Relaxed structures: amorphous Si60Mg32Al8 oxide

A learned potential made each cell by melting and quenching, and DFT then relaxed it at 0 K.

A cell of the glass, with its volume free (Al4Mg12O64Si23), relaxed in r2SCAN+rVV10:
103
Lattice="10.7883 0 0 0 10.7883 0 0 0 10.7883" pbc="T T T"
Si 3.582 0.604 0.025
O 9.572 10.7 0.023
Mg 7.138 7.199 0.161
Si 1.703 2.679 0.363
O 3.009 8.439 0.523
O 1.439 4.193 0.863
Si 7.079 2.436 0.962
Si 8.402 5.177 1.24
O 7.658 0.955 1.377
O 8.133 3.57 1.361
O 3.548 0.111 1.532
Si 9.096 0.172 1.548
O 4.185 6.415 1.494
O 1.475 6.608 1.56
O 9.87 5.623 1.67
Si 2.849 7.398 1.747
O 1.482 1.817 1.759
O 5.708 2.394 1.826
O 7.135 6.029 1.852
Mg 5.394 0.375 2.005
Al 0.617 5.024 2.311
O 8.692 9.564 2.297
O 10.072 0.967 2.54
O 6.005 9.503 2.67
Mg 5.477 5.545 2.899
Si 0.38 2.093 2.963
O 10.573 3.553 3.061
Mg 2.721 0.708 3.233
O 3.203 8.152 3.153
O 4.324 3.99 3.316
Si 7.462 9.687 3.336
Si 5.234 2.667 3.441
O 4.56 1.23 3.673
O 1.654 5.175 3.784
O 7.625 0.317 4.129
O 6.674 3.072 4.059
Mg 5.118 8.449 4.128
O 1.344 1.994 4.316
O 1.76 10.158 4.286
O 7.325 8.491 4.424
O 5.281 6.578 4.598
Si 2.463 8.766 4.557
Mg 3.018 3.794 4.758
O 1.536 7.548 5.063
Si 1.479 5.941 5.203
O 8.786 4.01 5.402
Mg 10.443 3.179 5.458
Si 7.316 3.519 5.484
O 3.78 8.985 5.499
Si 8.282 0.67 5.598
O 9.825 1.065 5.584
O 4.378 2.851 5.79
O 10.786 5.585 5.796
O 9.277 7.793 5.931
O 6.394 4.762 6.002
Si 7.841 8.483 5.975
O 2.554 5.175 6.112
Si 5.75 6.222 6.119
Mg 1.036 0.803 6.189
O 7.455 1.972 6.289
O 7.896 10.053 6.412
O 6.723 7.513 6.667
Si 9.976 6.595 6.787
O 3.036 1.003 7.079
O 0.593 2.616 7.146
Si 4.169 2.14 7.193
Mg 3.208 9.874 7.199
O 1.174 9.874 7.284
O 4.697 6.377 7.371
O 0.319 7.372 7.648
O 8.909 5.948 7.734
O 5.503 1.368 7.957
Mg 2.923 5.06 8.014
O 5.451 9.501 8.146
Si 0.301 8.895 8.198
O 4.064 3.371 8.338
Mg 7.724 2.207 8.354
O 6.89 4.04 8.382
Al 4.934 7.812 8.413
O 9.608 9.493 8.471
Si 0.257 3.237 8.598
O 3.257 8.395 8.605
O 9.391 3.321 8.785
O 0.961 4.692 8.79
Si 5.894 0.068 8.876
Al 8.372 4.802 8.854
O 7.548 0.251 9.014
Al 5.536 3.565 9.364
O 0.901 8.579 9.722
Si 8.637 9.93 9.685
O 3.067 5.944 9.833
O 2.601 10.565 9.833
O 0.738 2.32 9.901
Si 2.456 8.947 9.9
O 5.41 7.139 10
O 6.654 2.418 10.208
O 5.133 0.245 10.334
O 7.737 8.814 10.304
O 8.265 5.596 10.422
Mg 1.216 5.77 10.428
O 3.211 2.191 10.717
O 5.206 4.609 10.706
Si 4.427 5.987 10.668

A cell of the glass, with its volume free (Al2Mg13O62Si23), relaxed in r2SCAN+rVV10:
100
Lattice="10.8537 0 0 0 10.8537 0 0 0 10.8537" pbc="T T T"
O 1.845 1.274 0.432
Si 9.01 6.774 0.446
O 3.914 5.48 0.607
Si 0.897 2.588 0.755
O 1.659 4.043 0.94
O 10.611 6.836 0.913
Si 8.912 9.582 1.042
Mg 7.488 2.392 1.282
O 10.518 9.498 1.376
O 7.951 6.341 1.533
Mg 3.73 8.763 1.511
Si 3.036 4.714 1.64
O 1.869 8.495 1.71
Si 0.356 8.082 1.895
O 3.69 10.629 1.937
O 6.512 4.071 1.996
Mg 1.685 10.707 1.999
O 0.226 2.026 2.1
O 5.659 1.657 2.151
O 8.978 3.69 2.233
O 3.819 3.506 2.394
O 8.125 9.196 2.375
O 8.582 1.23 2.57
Si 4.887 0.336 2.842
Si 5.383 3.205 2.784
Al 7.867 5.098 2.832
O 2.474 5.754 2.786
O 4.537 7.582 2.782
Si 9.674 2.384 2.897
Mg 6.498 8.125 2.99
O 5.977 10.077 3.231
O 10.621 7.77 3.364
Si 3.454 6.738 3.636
Mg 7.821 10.73 3.741
O 1.293 10.627 3.825
O 6.735 6.292 3.889
O 9.182 5.58 3.967
O 4.26 0.945 4.216
O 5.726 3.273 4.31
O 10.157 2.446 4.407
Si 9.883 6.868 4.512
O 2.517 7.728 4.529
O 4.269 5.776 4.691
Si 5.802 6.224 5.206
O 8.902 7.878 5.417
Si 1.447 10.555 5.361
O 0.283 6.559 5.549
O 8.174 0.282 5.576
Mg 4.626 3.814 5.695
O 5.638 7.782 5.747
Si 4.304 0.564 5.775
Si 1.506 7.607 5.773
Si 10.703 2.296 5.909
O 0.955 9.115 6.106
O 5.503 10.377 6.118
O 2.89 10.692 6.098
O 0.41 0.71 6.161
O 0.96 3.332 6.27
O 6.024 5.201 6.4
O 4.396 1.922 6.621
O 9.386 2.354 6.847
Si 5.751 8.967 6.847
Si 8.327 1.098 6.918
O 2.287 6.865 6.984
Si 8.669 7.898 7.026
Mg 1.686 4.768 7.144
O 3.557 4.263 7.293
O 8.485 6.377 7.527
O 7.28 8.778 7.477
O 6.986 1.702 7.635
Mg 10.783 10.216 7.674
O 9.741 8.598 7.981
Al 3.904 2.747 8.087
Mg 5.174 5.187 8.135
O 4.718 8.964 8.082
O 9.015 0.256 8.158
O 7.872 4.038 8.419
Si 2.467 6.795 8.639
Si 7.983 5.57 8.828
Si 6.95 2.766 8.866
O 5.391 3.262 8.944
O 3.978 6.425 8.925
O 2.577 2.161 8.969
O 1.348 5.674 8.973
O 0.633 0.292 9.222
O 2.316 8.325 9.182
Mg 8.395 9.563 9.17
O 6.585 6.093 9.397
Si 3.771 9.09 9.396
Si 2.071 0.826 9.676
O 3.307 10.618 9.656
Mg 9.562 1.364 9.775
O 9.171 5.737 10.021
O 7.654 2.231 10.206
O 10.695 2.944 10.443
Mg 0.254 4.955 10.377
Mg 5.081 6.592 10.527
O 4.593 8.512 10.667
O 8.615 8.28 10.789
O 8.666 10.729 10.82

A cell of the glass, with its volume free (Al4Mg12O64Si23), relaxed in r2SCAN+rVV10:
103
Lattice="11.1041 0 0 0 11.1041 0 0 0 11.1041" pbc="T T T"
Si 10.302 11.001 0.007
O 10.731 7.176 0.125
O 8.502 8.654 0.073
Mg 7.637 1.839 0.21
Si 3.784 6.051 0.16
Al 2.242 3.539 0.283
O 2.337 5.277 0.299
Mg 0.176 5.383 0.306
O 9.092 0.727 0.551
Si 9.873 8.361 0.827
O 10.794 9.726 0.833
O 3.529 2.707 0.946
O 0.618 3.507 1.014
Si 4.789 1.744 1.056
O 7.047 5.431 1.201
O 6.181 2.509 1.421
O 4.224 6.897 1.392
O 4.426 0.615 2.136
O 9.588 8.098 2.411
Si 0.211 3.107 2.541
Mg 6.519 4.156 2.534
O 9.752 3.498 2.694
O 0.525 1.557 2.94
Mg 4.235 6.641 3.244
O 1.154 3.99 3.52
O 10.948 6.202 3.523
Si 4.404 0.515 3.742
Si 9.638 7.136 3.656
O 5.721 5.416 3.831
O 8.248 6.285 3.771
O 2.565 6.209 3.934
O 5.505 10.444 4.04
O 6.022 7.879 4.131
Si 10.996 0.81 4.245
Al 9.021 2.986 4.171
O 7.286 3.201 4.227
Si 1.201 5.5 4.151
O 0.018 10.346 4.297
O 9.509 1.373 4.449
O 5.078 1.881 4.398
O 3.029 0.314 4.459
Si 6.775 6.449 4.454
Si 5.431 9.154 4.957
O 9.699 7.977 5.086
Si 6.268 2.455 5.275
O 3.922 8.734 5.324
O 9.42 4.068 5.516
Al 10.987 9.146 5.502
O 0.68 1.405 5.673
O 0.833 5.278 5.748
O 1.337 8.287 5.811
O 7.103 6.355 6.066
Mg 2.631 0.977 6.17
O 7.013 1.53 6.342
O 5.734 3.686 6.281
O 6.313 9.371 6.284
Si 10.587 4.738 6.434
Si 2.717 8.814 6.415
Mg 7.694 4.593 6.623
Mg 8.722 7.324 6.674
O 3.124 2.795 6.874
Si 11.02 1.85 7.036
O 10.481 9.777 7.099
O 2.479 10.285 7.098
O 9.577 1.289 7.225
O 0.138 3.473 7.313
O 9.804 5.844 7.279
Si 4.495 3.491 7.391
O 3.245 7.723 7.573
Al 8.015 1.705 7.761
O 4.094 4.942 7.942
Si 6.365 9.745 7.853
Mg 2.059 4.266 7.976
O 7.91 10.335 7.999
O 8.32 3.51 8.08
O 0.807 1.216 8.285
Si 9.379 9.698 8.297
O 5.36 10.951 8.294
Mg 0.99 10.223 8.431
Mg 5.059 6.649 8.519
O 9.083 8.094 8.479
O 5.053 2.505 8.565
O 1.371 5.951 8.689
O 6.13 8.401 8.68
Si 2.276 7.287 8.855
Mg 10.644 6.837 9.118
O 1.185 8.431 9.115
Si 5.624 1.159 9.227
O 7.239 1.349 9.328
Si 9.023 3.851 9.537
O 6.805 5.995 9.534
O 10.161 10.453 9.494
Si 0.474 2.006 9.744
O 10.051 2.567 9.733
O 1.67 3.107 9.758
O 9.912 5.114 9.902
O 3.554 6.995 9.895
Mg 7.561 7.751 9.87
O 7.685 3.723 10.524
O 5.083 0.969 10.73
O 0.568 0.831 10.835
O 4.923 4.907 10.817
Si 6.597 5.041 10.848

A cell of the glass, with its volume free (Al2Mg12O61Si23), relaxed in r2SCAN+rVV10:
98
Lattice="10.7842 0 0 0 10.7842 0 0 0 10.7842" pbc="T T T"
O 9.54 3.276 0.022
O 5.732 6.528 0.001
O 10.452 8.39 0.005
Mg 4.835 3.142 0.129
O 7.025 2.628 0.473
O 3.498 10.63 0.719
Si 9.542 4.711 0.76
O 1.217 1.266 0.857
O 3.343 8.034 0.963
O 3.379 2.466 1.099
Si 2.692 1.084 1.502
O 0.174 4.758 1.53
Mg 4.287 6.063 1.479
O 5.48 4.412 1.555
Si 6.913 3.742 1.713
O 8.217 4.717 1.716
Si 10.499 8.5 1.675
O 6.422 8.926 1.737
Mg 10.32 0.887 1.75
O 0.211 9.912 2.107
O 0.745 7.346 2.16
O 9.031 8.052 2.167
O 2.556 5.736 2.472
Si 0.972 5.756 2.516
Al 7.926 9.217 2.702
Mg 2.638 7.851 2.803
O 8.472 0.06 2.854
O 6.993 2.703 2.922
O 2.734 0.91 3.114
Si 5.562 8.732 3.127
O 4.701 7.379 3.299
O 4.691 10.055 3.324
O 9.962 1.944 3.708
O 0.086 5.573 3.899
Si 3.967 0.515 4.061
O 6.884 8.835 4.12
Si 8.881 0.848 4.207
O 4.988 1.728 4.385
Si 6.432 2.439 4.392
O 2.161 8.488 4.537
O 7.592 1.493 5.007
O 6.434 3.913 5.059
Mg 10.364 3.185 5.178
Si 10.118 6.238 5.192
Mg 4.615 6.582 5.209
O 3.093 5.497 5.312
O 8.989 4.992 5.415
O 9.446 10.598 5.36
O 3.38 10.717 5.428
O 9.392 7.647 5.452
O 6.625 6.421 5.628
Si 2.867 9.203 5.739
Si 7.35 5.006 5.827
Mg 7.514 8.163 5.834
O 1.093 3.875 6.237
O 0.618 6.402 6.207
Si 1.9 5.301 6.308
O 4.073 8.264 6.364
O 10.047 1.931 6.775
Si 9.502 0.411 6.906
Mg 0.02 8.372 6.91
O 1.821 9.47 7.011
O 7.39 4.48 7.344
O 6.438 9.001 7.401
O 7.995 0.276 7.505
O 5.664 2.32 7.495
Mg 0.755 2.719 7.776
O 2.439 5.637 7.814
O 10.282 10.135 7.838
O 3.807 0.075 7.898
Al 4.904 8.251 7.934
Si 6.692 3.357 8.242
O 5.131 6.54 8.179
Si 2.23 10.498 8.276
Si 4.814 1.242 8.449
O 10.074 7.471 8.417
Si 7.073 10.128 8.429
O 1.507 1.108 8.555
O 7.904 2.53 8.916
O 6.004 0.352 9.117
O 1.408 3.795 9.328
Si 2.123 5.234 9.334
O 4.008 2.163 9.444
O 5.851 4.231 9.371
Si 5.135 5.72 9.544
O 4.668 8.845 9.634
O 7.758 9.287 9.625
O 2.19 9.49 9.568
Mg 9.648 9.889 9.708
Si 10.498 7.006 9.845
O 1.211 6.377 10.028
O 3.612 5.232 10.109
Mg 2.142 2.226 10.161
Si 8.39 2.188 10.42
O 9.445 5.953 10.522
O 9.101 0.78 10.723
Mg 6.392 8.331 10.684
Si 3.4 9.221 10.671

A cell of the glass, with its volume free (Al4Mg12O62Si22), relaxed in r2SCAN+rVV10:
100
Lattice="10.7827 0 0 0 10.7827 0 0 0 10.7827" pbc="T T T"
O 8.54 8.234 0.051
O 8.287 2.464 0.211
O 0.79 0.215 0.263
O 6.047 7.338 0.332
Mg 4.635 5.684 0.379
Si 2.335 3.081 0.734
Al 4.415 8.52 0.688
O 2.952 1.547 0.808
O 3.11 9.809 0.754
O 7.927 10.78 0.949
O 3.536 4.073 1.217
Si 8.513 9.287 1.275
Si 8.343 1.486 1.505
O 3.884 7.099 1.623
Si 0.099 0.081 1.726
O 10.061 9.455 1.733
O 1.147 3.228 1.82
Mg 1.913 7.12 1.756
O 5.312 9.682 1.825
O 9.89 1.309 1.971
Mg 4.103 0.473 2.171
O 5.704 4.833 2.207
Mg 6.079 6.827 2.385
O 7.54 8.647 2.384
O 7.485 2.232 2.602
Si 4.494 3.813 2.555
O 0.809 5.771 2.594
O 4.84 2.279 2.777
Si 0.373 4.24 2.832
Mg 7.649 4.196 2.842
O 1.228 0.005 2.897
O 9.616 3.952 3.068
O 7.773 6.165 3.127
Si 6.283 9.424 3.148
O 1.194 8.263 3.627
O 3.557 4.286 3.818
O 5.606 8.102 3.898
O 4.031 0.053 4.023
O 6.791 10.643 3.982
Mg 6.293 1.696 4.08
Si 0.867 9.755 4.145
O 0.968 4.012 4.414
Mg 0.521 6.628 4.368
Si 8.227 6.72 4.548
O 10.18 10.143 4.64
O 7.3 3.812 4.84
Si 2.501 3.651 4.868
O 8.225 8.248 4.948
O 9.59 5.991 5.027
O 2.586 2.065 5.059
Mg 9.476 3.922 5.108
Si 3.085 0.512 5.159
O 1.876 10.201 5.414
O 6.829 6.287 5.56
Al 5.497 7.59 5.567
Al 9.133 9.421 5.801
O 4.024 6.783 5.981
O 6.05 1.738 6.094
O 9.546 2.236 6.097
Si 6.978 4.727 6.128
O 1.385 6.703 6.233
O 2.789 4.417 6.265
O 3.696 0.459 6.704
Si 2.856 5.984 6.67
O 5.791 8.821 6.704
O 10.323 8.598 6.811
Mg 7.887 1.487 6.94
O 8.359 4.707 6.984
O 8.043 10.249 6.964
O 5.7 4.489 7.072
Si 5.034 1.239 7.23
Si 10.515 2.189 7.401
Si 0.45 7.473 7.402
O 0.831 1.034 7.481
Mg 1.893 10.241 7.613
Si 6.663 9.68 7.705
O 0.579 3.517 7.751
O 4.46 2.496 8.149
O 5.918 0.283 8.178
O 2.733 5.995 8.3
O 10.495 6.328 8.265
O 1.594 8.278 8.345
Mg 2.24 2.282 8.409
Al 8.894 5.581 8.396
O 9.284 1.874 8.543
Si 5.555 3.733 8.52
O 7.032 2.987 8.732
O 7.616 6.487 9.055
O 6.826 8.96 9.121
O 2.675 0.403 9.19
Mg 0.735 4.82 9.285
Si 2.512 7.259 9.372
Si 8.501 2.942 9.506
O 9.35 4.327 9.547
O 5.08 4.607 9.703
O 3.858 7.966 9.807
O 1.883 3.391 10.029
Si 7.231 7.689 10.025
O 1.625 6.581 10.531
Si 2.384 0.206 10.734

A cell of the glass, with its volume free (Al2Mg12O61Si23), relaxed in r2SCAN+rVV10:
98
Lattice="10.9117 0 0 0 10.9117 0 0 0 10.9117" pbc="T T T"
O 9.439 0.433 0.004
O 9.218 3.107 0.018
O 0.929 6.053 0.327
Si 9.823 1.792 0.725
O 5.774 5.985 0.655
O 5.785 2.452 0.826
Si 2.216 6.776 0.945
O 3.423 10.065 0.95
O 0.499 1.971 1.015
Mg 3.981 3.31 1.389
O 1.706 8.182 1.565
O 6.936 8.08 1.735
O 7.565 10.642 1.711
O 2.929 5.855 2.045
Mg 6.984 1.564 2.135
Si 6.46 6.551 2.073
Si 2.411 9.543 2.073
Si 1.401 1.445 2.244
O 9.087 1.924 2.235
O 1.326 10.73 2.3
O 2.842 2.087 2.388
Si 6.816 9.506 2.537
O 7.625 5.63 2.627
O 5.366 10.16 2.867
O 4.495 4.157 3.123
O 5.223 6.713 3.109
Si 3.982 5.669 3.288
O 3.134 9.192 3.498
O 0.478 1.859 3.627
Si 9.85 2.457 3.608
O 9.797 4.026 3.733
O 6.295 1.742 3.955
O 7.445 9.213 4.042
Mg 4.285 2.418 4.05
Al 8.391 5.021 4.08
Si 4.306 10.162 4.107
O 3.62 0.619 4.534
O 3.302 6.138 4.66
O 8.923 1.644 4.762
O 7.399 3.861 4.945
Si 7.319 2.277 5.089
Mg 1.882 1.288 5.153
O 8.616 6.217 5.328
O 2.994 3.032 5.365
O 5.179 9.655 5.399
O 0.786 10.575 5.383
O 1.362 7.801 5.535
Si 6.72 9.18 5.498
Mg 9.712 0.015 5.766
Si 2.382 6.582 5.908
O 6.522 7.678 6.131
Si 0.843 9.179 6.212
O 1.561 5.214 6.276
Si 2.146 3.726 6.514
O 7.777 9.961 6.489
O 6.975 1.911 6.615
O 0.887 2.618 6.573
Si 7.673 6.512 6.56
O 10.194 9.105 6.64
O 3.349 7.041 7.129
O 6.615 5.449 7.154
O 9.969 0.942 7.518
Mg 5.209 6.762 7.543
O 1.782 9.376 7.53
Mg 6.718 3.623 7.616
Al 8.791 8.984 7.626
O 8.402 7.279 7.807
Si 0.355 1.827 7.92
O 2.95 3.723 7.925
Mg 8.139 1.355 8.123
O 1.682 0.959 8.327
O 8.43 3.336 8.433
Mg 2.48 7.786 8.74
O 0.739 7.109 8.884
Si 1.903 10.358 8.852
O 0.045 2.937 9.036
O 5.292 3.126 9.055
O 4.468 5.497 9.116
Si 3.844 3.977 9.229
O 8.483 9.51 9.243
O 3.403 9.748 9.252
O 5.908 7.42 9.356
Si 9.582 3.721 9.469
O 6.951 1.23 9.639
O 9.82 5.291 9.627
Mg 7.865 7.607 9.754
O 0.954 9.924 10.009
Si 10.766 6.551 10.072
O 4.306 1 10.185
Si 5.632 1.941 10.196
Si 4.935 6.557 10.299
Mg 10.119 9.544 10.472
Si 4.314 10.31 10.537
O 3.237 3.786 10.649
Mg 7.509 10.572 10.623
O 3.416 7.151 10.7
O 9.665 7.612 10.657
O 5.765 9.742 10.669
